Relaxed structures from a DFT study of these cases:
- dichlorodimethylsilane adsorbed on bare W(110)
- the reaction SiMe2Cl2 → SiC2H6* + Cl* + Cl* (in which further bonds part too; SiMe2Cl2 = dichlorodimethylsilane) on bare W(110)
- the reaction SiMe2Cl2 → SiC2H6* + Cl* + Cl* (SiMe2Cl2 = dichlorodimethylsilane) on bare W(110)

They can include metastable forms and reference structures, such as a clean host or a free molecule. Learned potentials proposed many of the starting structures, and made any amorphous part.

A slab (C2Cl2H6SiW64), relaxed in r2SCAN+rVV10 with the first 32 atoms held:
75
Lattice="10.9511 0 0 -3.6504 10.3248 0 0 0 25" pbc="T T F"
W 0.913 1.291 6
W 3.65 1.291 6
W 6.388 1.291 6
W 9.126 1.291 6
W 0 3.872 6
W 2.738 3.872 6
W 5.476 3.872 6
W 8.213 3.872 6
W -0.913 6.453 6
W 1.825 6.453 6
W 4.563 6.453 6
W 7.301 6.453 6
W -1.825 9.034 6
W 0.913 9.034 6
W 3.65 9.034 6
W 6.388 9.034 6
W 0 0 8.235
W 2.738 0 8.235
W 5.476 0 8.235
W 8.213 0 8.235
W -0.913 2.581 8.235
W 1.825 2.581 8.235
W 4.563 2.581 8.235
W 7.301 2.581 8.235
W -1.825 5.162 8.235
W 0.913 5.162 8.235
W 3.65 5.162 8.235
W 6.388 5.162 8.235
W -2.738 7.744 8.235
W 0 7.744 8.235
W 2.738 7.744 8.235
W 5.476 7.744 8.235
W 0.912 1.29 10.48
W 3.652 1.289 10.478
W 6.387 1.292 10.471
W 9.132 1.287 10.479
W -0.001 3.873 10.478
W 2.738 3.872 10.482
W 5.477 3.871 10.478
W 8.214 3.872 10.471
W -0.912 6.453 10.472
W 1.824 6.454 10.478
W 4.563 6.454 10.48
W 7.295 6.457 10.481
W -1.831 9.038 10.481
W 0.913 9.034 10.471
W 3.656 9.029 10.479
W 6.387 9.035 10.483
W 2.756 0.008 12.627
W 5.477 -0.001 12.642
W 8.199 0.011 12.613
W -0.914 2.598 12.629
W 1.831 2.59 12.639
W 4.567 2.578 12.645
W 7.301 2.581 12.641
W 6.387 5.143 12.627
W 0.91 5.165 12.643
W 3.643 5.154 12.639
W 9.124 5.162 12.643
W -2.719 7.73 12.614
W -0.001 7.747 12.643
W 2.722 7.739 12.63
W -0.001 0.005 12.703
W 5.472 7.741 12.703
H 7.721 0.333 15.372
Cl 5.547 7.566 15.426
Cl -3.459 10.317 15.424
C 8.062 0.107 16.388
Si 5.911 9.373 16.415
H 8.27 1.057 16.887
H 3.594 9.926 16.908
H 7.43 8.298 18.014
C 6.544 8.929 18.091
H 6.807 9.831 18.646
H 5.779 8.387 18.652

A slab (C2Cl2H6SiW64), relaxed in r2SCAN+rVV10 with the first 32 atoms held:
75
Lattice="10.9511 0 0 -3.6504 10.3248 0 0 0 25" pbc="T T F"
W 0.913 1.291 6
W 3.65 1.291 6
W 6.388 1.291 6
W 9.126 1.291 6
W 0 3.872 6
W 2.738 3.872 6
W 5.476 3.872 6
W 8.213 3.872 6
W -0.913 6.453 6
W 1.825 6.453 6
W 4.563 6.453 6
W 7.301 6.453 6
W -1.825 9.034 6
W 0.913 9.034 6
W 3.65 9.034 6
W 6.388 9.034 6
W 0 0 8.235
W 2.738 0 8.235
W 5.476 0 8.235
W 8.213 0 8.235
W -0.913 2.581 8.235
W 1.825 2.581 8.235
W 4.563 2.581 8.235
W 7.301 2.581 8.235
W -1.825 5.162 8.235
W 0.913 5.162 8.235
W 3.65 5.162 8.235
W 6.388 5.162 8.235
W -2.738 7.744 8.235
W 0 7.744 8.235
W 2.738 7.744 8.235
W 5.476 7.744 8.235
W 0.901 1.301 10.476
W 3.647 1.291 10.472
W 6.389 1.288 10.474
W 9.131 1.284 10.489
W 0.002 3.887 10.461
W 2.74 3.875 10.481
W 5.477 3.866 10.475
W 8.216 3.854 10.456
W -0.918 6.461 10.484
W 1.821 6.459 10.48
W 4.569 6.455 10.475
W 7.305 6.452 10.483
W -1.819 9.044 10.485
W 0.922 9.043 10.455
W 3.656 9.027 10.471
W 6.398 9.028 10.513
W 2.741 0.007 12.632
W 8.164 0.02 12.643
W 1.831 2.573 12.631
W 4.565 2.567 12.645
W 7.257 2.615 12.628
W 0.961 5.115 12.632
W 6.382 5.146 12.62
W 3.641 5.158 12.633
W 2.717 7.736 12.609
W 1.826 10.321 12.631
W -0.916 2.618 12.657
W 9.121 5.118 12.651
W 5.472 7.702 12.729
W 8.194 7.732 12.733
W 0.028 7.761 12.661
W -3.608 10.32 12.724
Cl 9.601 1.113 14.591
Cl -1.277 6.7 14.55
H 4.5 7.639 14.705
Si 7.015 8.596 14.738
C 5.285 8.084 15.368
H 4.796 8.943 15.833
H 5.465 7.305 16.115
H -2.033 9.322 16.164
C -3.046 8.965 16.351
H 7.359 9.731 16.909
H 7.952 8.067 16.973

A slab (C2Cl2H6SiW64), relaxed in r2SCAN+rVV10 with the first 32 atoms held:
75
Lattice="10.9511 0 0 -3.6504 10.3248 0 0 0 25" pbc="T T F"
W 0.913 1.291 6
W 3.65 1.291 6
W 6.388 1.291 6
W 9.126 1.291 6
W 0 3.872 6
W 2.738 3.872 6
W 5.476 3.872 6
W 8.213 3.872 6
W -0.913 6.453 6
W 1.825 6.453 6
W 4.563 6.453 6
W 7.301 6.453 6
W -1.825 9.034 6
W 0.913 9.034 6
W 3.65 9.034 6
W 6.388 9.034 6
W 0 0 8.235
W 2.738 0 8.235
W 5.476 0 8.235
W 8.213 0 8.235
W -0.913 2.581 8.235
W 1.825 2.581 8.235
W 4.563 2.581 8.235
W 7.301 2.581 8.235
W -1.825 5.162 8.235
W 0.913 5.162 8.235
W 3.65 5.162 8.235
W 6.388 5.162 8.235
W -2.738 7.744 8.235
W 0 7.744 8.235
W 2.738 7.744 8.235
W 5.476 7.744 8.235
W 0.914 1.292 10.482
W 3.65 1.289 10.472
W 6.388 1.292 10.472
W 9.125 1.29 10.482
W -0.001 3.873 10.478
W 2.739 3.873 10.478
W 5.47 3.877 10.478
W 8.213 3.871 10.477
W -0.913 6.454 10.474
W 1.834 6.45 10.487
W 4.554 6.456 10.485
W 7.302 6.451 10.473
W -1.825 9.035 10.477
W 0.917 9.03 10.476
W 3.649 9.033 10.477
W 6.39 9.033 10.476
W 0.002 -0.001 12.649
W 5.475 0.017 12.622
W 8.22 0.014 12.632
W 1.817 2.566 12.631
W 4.562 2.566 12.624
W 7.299 2.586 12.644
W 0.89 5.149 12.622
W 6.405 5.166 12.626
W 9.122 5.16 12.645
W -2.736 7.745 12.643
W -0.016 7.737 12.627
W 5.493 7.757 12.622
W -0.913 10.318 12.643
W 10.035 2.579 12.65
W 3.649 5.148 12.7
W 2.743 7.758 12.692
Cl 3.612 4.866 15.436
H 5.903 7.381 15.385
Cl 2.494 7.989 15.441
Si 3.778 6.686 16.445
C 5.505 7.308 16.403
H 5.556 8.301 16.857
H 6.157 6.629 16.959
H 2.045 6.07 18.071
C 3.073 6.429 18.131
H 3.667 5.695 18.68
H 3.082 7.368 18.689

A slab (C2Cl2H6SiW64), relaxed in r2SCAN+rVV10 with the first 32 atoms held:
75
Lattice="10.9511 0 0 -3.6504 10.3248 0 0 0 25" pbc="T T F"
W 0.913 1.291 6
W 3.65 1.291 6
W 6.388 1.291 6
W 9.126 1.291 6
W 0 3.872 6
W 2.738 3.872 6
W 5.476 3.872 6
W 8.213 3.872 6
W -0.913 6.453 6
W 1.825 6.453 6
W 4.563 6.453 6
W 7.301 6.453 6
W -1.825 9.034 6
W 0.913 9.034 6
W 3.65 9.034 6
W 6.388 9.034 6
W 0 0 8.235
W 2.738 0 8.235
W 5.476 0 8.235
W 8.213 0 8.235
W -0.913 2.581 8.235
W 1.825 2.581 8.235
W 4.563 2.581 8.235
W 7.301 2.581 8.235
W -1.825 5.162 8.235
W 0.913 5.162 8.235
W 3.65 5.162 8.235
W 6.388 5.162 8.235
W -2.738 7.744 8.235
W 0 7.744 8.235
W 2.738 7.744 8.235
W 5.476 7.744 8.235
W 0.907 1.29 10.476
W 3.65 1.296 10.475
W 6.379 1.294 10.471
W 9.124 1.29 10.473
W -0.018 3.869 10.456
W 2.736 3.875 10.483
W 5.466 3.879 10.513
W 8.206 3.874 10.488
W 7.315 6.445 10.476
W -0.898 6.46 10.461
W 1.835 6.451 10.484
W 4.57 6.462 10.486
W -1.823 9.037 10.481
W 0.92 9.033 10.48
W 3.655 9.046 10.455
W 6.389 9.031 10.473
W 8.209 0 12.631
W 7.337 2.541 12.643
W -0.866 2.551 12.628
W 1.813 2.569 12.621
W 5.482 7.748 12.632
W 8.203 7.746 12.63
W -0.061 7.773 12.632
W -0.913 10.314 12.633
W 1.826 10.304 12.609
W 7.286 10.322 12.645
W 4.525 2.565 12.732
W 0.872 5.145 12.651
W 3.644 5.14 12.733
W -1.791 5.172 12.658
W 6.37 5.2 12.724
W 2.744 7.776 12.661
Cl 7.885 4.259 14.591
Cl 2.179 6.19 14.551
H 4.79 1.632 14.688
Si 4.85 4.324 14.738
C 4.953 2.518 15.356
H 5.93 2.339 15.809
H 4.164 2.422 16.109
H 4.88 6.357 16.165
C 4.903 5.283 16.352
H 5.819 5.04 16.899
H 4.053 5.011 16.983

A slab (C2Cl2H6SiW64), relaxed in r2SCAN+rVV10 with the first 32 atoms held:
75
Lattice="10.9511 0 0 -3.6504 10.3248 0 0 0 25" pbc="T T F"
W 0.913 1.291 6
W 3.65 1.291 6
W 6.388 1.291 6
W 9.126 1.291 6
W 0 3.872 6
W 2.738 3.872 6
W 5.476 3.872 6
W 8.213 3.872 6
W -0.913 6.453 6
W 1.825 6.453 6
W 4.563 6.453 6
W 7.301 6.453 6
W -1.825 9.034 6
W 0.913 9.034 6
W 3.65 9.034 6
W 6.388 9.034 6
W 0 0 8.235
W 2.738 0 8.235
W 5.476 0 8.235
W 8.213 0 8.235
W -0.913 2.581 8.235
W 1.825 2.581 8.235
W 4.563 2.581 8.235
W 7.301 2.581 8.235
W -1.825 5.162 8.235
W 0.913 5.162 8.235
W 3.65 5.162 8.235
W 6.388 5.162 8.235
W -2.738 7.744 8.235
W 0 7.744 8.235
W 2.738 7.744 8.235
W 5.476 7.744 8.235
W 0.904 1.297 10.484
W 3.65 1.289 10.474
W 6.387 1.292 10.476
W 9.127 1.292 10.48
W 0 3.871 10.477
W 2.739 3.87 10.475
W 5.477 3.872 10.475
W 8.223 3.866 10.484
W -0.914 6.454 10.475
W 1.825 6.453 10.478
W 4.563 6.452 10.481
W 7.3 6.452 10.474
W -1.825 9.036 10.475
W 0.912 9.034 10.481
W 3.651 9.035 10.48
W 6.39 9.033 10.476
W 2.736 0.002 12.642
W 1.839 2.588 12.626
W 4.563 2.581 12.641
W 7.283 2.574 12.628
W -1.823 5.178 12.626
W 0.922 5.175 12.627
W 3.655 5.164 12.641
W 6.39 5.161 12.642
W -2.738 7.743 12.641
W 0 7.749 12.641
W 5.475 7.735 12.643
W 1.819 10.321 12.644
W 4.551 10.309 12.625
W 7.3 10.306 12.628
W 10.037 2.579 12.725
W 2.736 7.741 12.65
Cl 9.813 2.265 15.367
H 1.908 3.905 15.516
H -0.717 5.698 15.512
C 1.611 3.509 16.494
C -0.981 5.28 16.49
H 1.95 2.474 16.564
H 8.883 5.221 16.559
Si -0.21 3.627 16.72
H 2.117 4.095 17.266
H -0.619 5.966 17.261
Cl -0.736 2.859 18.547

A slab (C2Cl2H6SiW64), relaxed in r2SCAN+rVV10 with the first 32 atoms held:
75
Lattice="10.9511 0 0 -3.6504 10.3248 0 0 0 25" pbc="T T F"
W 0.913 1.291 6
W 3.65 1.291 6
W 6.388 1.291 6
W 9.126 1.291 6
W 0 3.872 6
W 2.738 3.872 6
W 5.476 3.872 6
W 8.213 3.872 6
W -0.913 6.453 6
W 1.825 6.453 6
W 4.563 6.453 6
W 7.301 6.453 6
W -1.825 9.034 6
W 0.913 9.034 6
W 3.65 9.034 6
W 6.388 9.034 6
W 0 0 8.235
W 2.738 0 8.235
W 5.476 0 8.235
W 8.213 0 8.235
W -0.913 2.581 8.235
W 1.825 2.581 8.235
W 4.563 2.581 8.235
W 7.301 2.581 8.235
W -1.825 5.162 8.235
W 0.913 5.162 8.235
W 3.65 5.162 8.235
W 6.388 5.162 8.235
W -2.738 7.744 8.235
W 0 7.744 8.235
W 2.738 7.744 8.235
W 5.476 7.744 8.235
W 0.909 1.297 10.48
W 3.656 1.292 10.475
W 6.392 1.29 10.483
W 9.12 1.299 10.485
W 0.009 3.88 10.455
W 2.744 3.865 10.472
W 5.485 3.865 10.513
W 8.22 3.881 10.485
W 4.567 6.447 10.489
W -0.916 6.453 10.472
W 1.825 6.45 10.474
W 7.289 6.463 10.476
W -1.823 9.037 10.482
W 0.914 9.029 10.476
W 3.653 9.017 10.456
W 6.389 9.05 10.462
W 1.805 2.574 12.609
W -1.822 5.169 12.631
W 0.914 5.158 12.632
W 3.6 5.183 12.644
W -2.732 7.735 12.631
W 0.002 7.729 12.645
W 2.693 7.777 12.628
W -3.602 10.277 12.631
W -0.922 10.32 12.633
W 1.819 10.308 12.62
W 4.559 2.539 12.729
W -0.885 2.598 12.661
W 7.282 2.571 12.733
W 6.43 5.157 12.724
W 5.471 7.779 12.658
W 4.558 10.281 12.652
Cl 8.76 1.54 14.551
Cl 5.042 6.276 14.593
H 3.587 2.466 14.712
Si 6.101 3.431 14.738
C 4.37 2.919 15.37
H 3.879 3.78 15.831
H 4.555 2.146 16.122
H 7.997 4.172 16.166
C 6.989 3.801 16.353
H 6.433 4.557 16.914
H 7.048 2.901 16.972

A slab (C2Cl2H6SiW64), relaxed in r2SCAN+rVV10 with the first 32 atoms held:
75
Lattice="10.9511 0 0 -3.6504 10.3248 0 0 0 25" pbc="T T F"
W 0.913 1.291 6
W 3.65 1.291 6
W 6.388 1.291 6
W 9.126 1.291 6
W 0 3.872 6
W 2.738 3.872 6
W 5.476 3.872 6
W 8.213 3.872 6
W -0.913 6.453 6
W 1.825 6.453 6
W 4.563 6.453 6
W 7.301 6.453 6
W -1.825 9.034 6
W 0.913 9.034 6
W 3.65 9.034 6
W 6.388 9.034 6
W 0 0 8.235
W 2.738 0 8.235
W 5.476 0 8.235
W 8.213 0 8.235
W -0.913 2.581 8.235
W 1.825 2.581 8.235
W 4.563 2.581 8.235
W 7.301 2.581 8.235
W -1.825 5.162 8.235
W 0.913 5.162 8.235
W 3.65 5.162 8.235
W 6.388 5.162 8.235
W -2.738 7.744 8.235
W 0 7.744 8.235
W 2.738 7.744 8.235
W 5.476 7.744 8.235
W 0.905 1.29 10.474
W 3.65 1.292 10.467
W 6.384 1.298 10.482
W 9.119 1.298 10.471
W -0.015 3.868 10.455
W 2.734 3.873 10.487
W 5.456 3.875 10.481
W 8.201 3.879 10.497
W 1.835 6.444 10.487
W -0.912 6.45 10.487
W 4.565 6.457 10.489
W 7.312 6.464 10.469
W 0.919 9.027 10.479
W 3.652 9.047 10.457
W 6.392 9.037 10.479
W -1.822 9.05 10.468
W 8.192 0.011 12.637
W 1.796 2.564 12.614
W 7.308 2.582 12.648
W 10.027 2.589 12.633
W -0.036 7.788 12.618
W 5.427 7.788 12.616
W -0.929 10.315 12.621
W 1.825 10.287 12.614
W 7.278 10.312 12.64
W 4.512 2.549 12.7
W -1.744 5.132 12.669
W 3.703 5.13 12.738
W 0.896 5.156 12.669
W 6.399 5.186 12.721
W 2.743 7.756 12.68
W 8.188 7.764 12.666
Cl 2.281 6.115 14.576
Cl 7.985 6.121 14.571
H 4.593 1.482 14.655
Si 5.182 4.137 14.67
C 4.887 2.339 15.309
H 5.807 2.005 15.795
H 4.072 2.412 16.034
H 5.318 6.136 16.157
C 5.233 5.06 16.312
H 6.082 4.722 16.912
H 4.32 4.855 16.878

A slab (C2Cl2H6SiW64), relaxed in r2SCAN+rVV10 with the first 32 atoms held:
75
Lattice="10.9511 0 0 -3.6504 10.3248 0 0 0 25" pbc="T T F"
W 0.913 1.291 6
W 3.65 1.291 6
W 6.388 1.291 6
W 9.126 1.291 6
W 0 3.872 6
W 2.738 3.872 6
W 5.476 3.872 6
W 8.213 3.872 6
W -0.913 6.453 6
W 1.825 6.453 6
W 4.563 6.453 6
W 7.301 6.453 6
W -1.825 9.034 6
W 0.913 9.034 6
W 3.65 9.034 6
W 6.388 9.034 6
W 0 0 8.235
W 2.738 0 8.235
W 5.476 0 8.235
W 8.213 0 8.235
W -0.913 2.581 8.235
W 1.825 2.581 8.235
W 4.563 2.581 8.235
W 7.301 2.581 8.235
W -1.825 5.162 8.235
W 0.913 5.162 8.235
W 3.65 5.162 8.235
W 6.388 5.162 8.235
W -2.738 7.744 8.235
W 0 7.744 8.235
W 2.738 7.744 8.235
W 5.476 7.744 8.235
W 3.659 1.302 10.446
W 0.909 1.297 10.475
W 6.395 1.285 10.484
W 9.134 1.284 10.495
W -0.003 3.89 10.471
W 2.738 3.877 10.469
W 5.482 3.875 10.477
W 8.21 3.861 10.47
W 4.555 6.45 10.467
W 7.305 6.448 10.472
W -0.917 6.46 10.507
W 1.806 6.463 10.494
W -1.828 9.032 10.487
W 0.91 9.043 10.476
W 3.637 9.031 10.462
W 6.384 9.038 10.482
W 2.761 0.034 12.633
W -0.911 2.576 12.649
W 1.822 2.594 12.617
W 4.549 2.574 12.627
W 7.253 2.616 12.639
W 3.641 5.174 12.638
W 6.391 5.159 12.622
W 5.434 7.73 12.61
W 2.732 7.763 12.63
W 1.836 10.321 12.637
W 0.97 5.132 12.653
W 9.1 5.136 12.664
W 8.109 7.728 12.697
W -3.586 10.308 12.725
W 4.546 10.307 12.677
W -0.023 7.809 12.757
Cl 9.607 0.948 14.589
Cl -0.298 5.959 14.574
Si -1.904 9.235 14.63
H 7.663 6.916 14.761
C 8.087 7.743 15.37
H 7.236 8.178 15.899
H 2.856 0.678 15.996
H -2.186 7.254 16.073
C -1.365 10.101 16.215
H 1.402 0.046 16.802
H -0.747 9.425 16.813
